Relaxed crystal structures

Sr2InSbO6 (P21/c), relaxed in r2SCAN:
{"group": "P2_1/c", "cell": {"a": 5.736, "b": 5.754, "c": 9.926, "beta": 125.2}, "sites": [["Sr", "4e", 0.2563, 0.0299, 0.75], ["In", "2a", 0, 0, 0], ["Sb", "2d", 0.5, 0, 0.5], ["O", "4e", 0.1901, 0.016, 0.2604], ["O", "4e", 0.2626, 0.7062, 0.0362], ["O", "4e", 0.3341, 0.2255, 0.038]]}

LiAl2SbO6 (Pmn21), relaxed in r2SCAN:
{"group": "Pmn2_1", "cell": {"a": 8.149, "b": 5.026, "c": 4.72}, "sites": [["Al", "4b", 0.1934, 0.2571, 0], ["Li", "2a", 0, 0.1436, 0.5468], ["Sb", "2a", 0, 0.7471, 0.9967], ["O", "2a", 0, 0.0908, 0.1799], ["O", "2a", 0, 0.4096, 0.8041], ["O", "4b", 0.1738, 0.578, 0.2291], ["O", "4b", 0.168, 0.9265, 0.7487]]}

LiAl2SbO6 (R3), relaxed in r2SCAN:
{"group": "R3", "cell": {"a": 4.955, "c": 13.314}, "sites": [["Li", "3a", 0, 0, 0.135], ["Sb", "3a", 0, 0, 0.3509], ["Al", "3a", 0, 0, 0.6551], ["Al", "3a", 0, 0, 0.8565], ["O", "9b", 0.3275, 0.0029, 0.259], ["O", "9b", 0.722, 0.0196, 0.7545]]}

LiAl2SbO6 (R3), relaxed in r2SCAN:
{"group": "R3", "cell": {"a": 4.909, "c": 13.524}, "sites": [["Li", "3a", 0, 0, 0.138], ["Al", "3a", 0, 0, 0.359], ["Al", "3a", 0, 0, 0.6614], ["Sb", "3a", 0, 0, 0.8609], ["O", "9b", 0.3131, -0.0038, 0.2673], ["O", "9b", 0.7173, 0.0279, 0.7576]]}

Be2AlSbO6 (C2), relaxed in r2SCAN:
{"group": "C2", "cell": {"a": 4.962, "b": 8.386, "c": 4.699, "beta": 112.24}, "sites": [["Be", "4c", 0.1517, 0, 0.3499], ["Al", "2a", 0, 0.3288, 0], ["Sb", "2a", 0, 0.6716, 0], ["O", "4c", 0.7581, 0.9971, 0.2699], ["O", "4c", 0.2449, 0.1647, 0.2312], ["O", "4c", 0.2613, 0.8433, 0.225]]}

Mg2AlSbO6 (R3), relaxed in r2SCAN:
{"group": "R3", "cell": {"a": 5.048, "c": 13.896}, "sites": [["Mg", "3a", 0, 0, 0.36], ["Mg", "3a", 0, 0, 0.6435], ["Al", "3a", 0, 0, 0.154], ["Sb", "3a", 0, 0, 0.8485], ["O", "9b", 0.3033, 0.011, 0.2471], ["O", "9b", 0.6787, 0.9729, 0.7564]]}

LiAl2SbO6 (R-3), relaxed in r2SCAN:
{"group": "R-3", "cell": {"a": 4.906, "c": 26.96}, "sites": [["Li", "6c", 0, 0, 0.0618], ["Al", "6c", 0, 0, 0.1693], ["Al", "6c", 0, 0, 0.322], ["Sb", "6c", 0, 0, 0.425], ["O", "18f", 0.6877, 0.0122, 0.1282], ["O", "18f", 0.2862, 0.98, 0.3736]]}
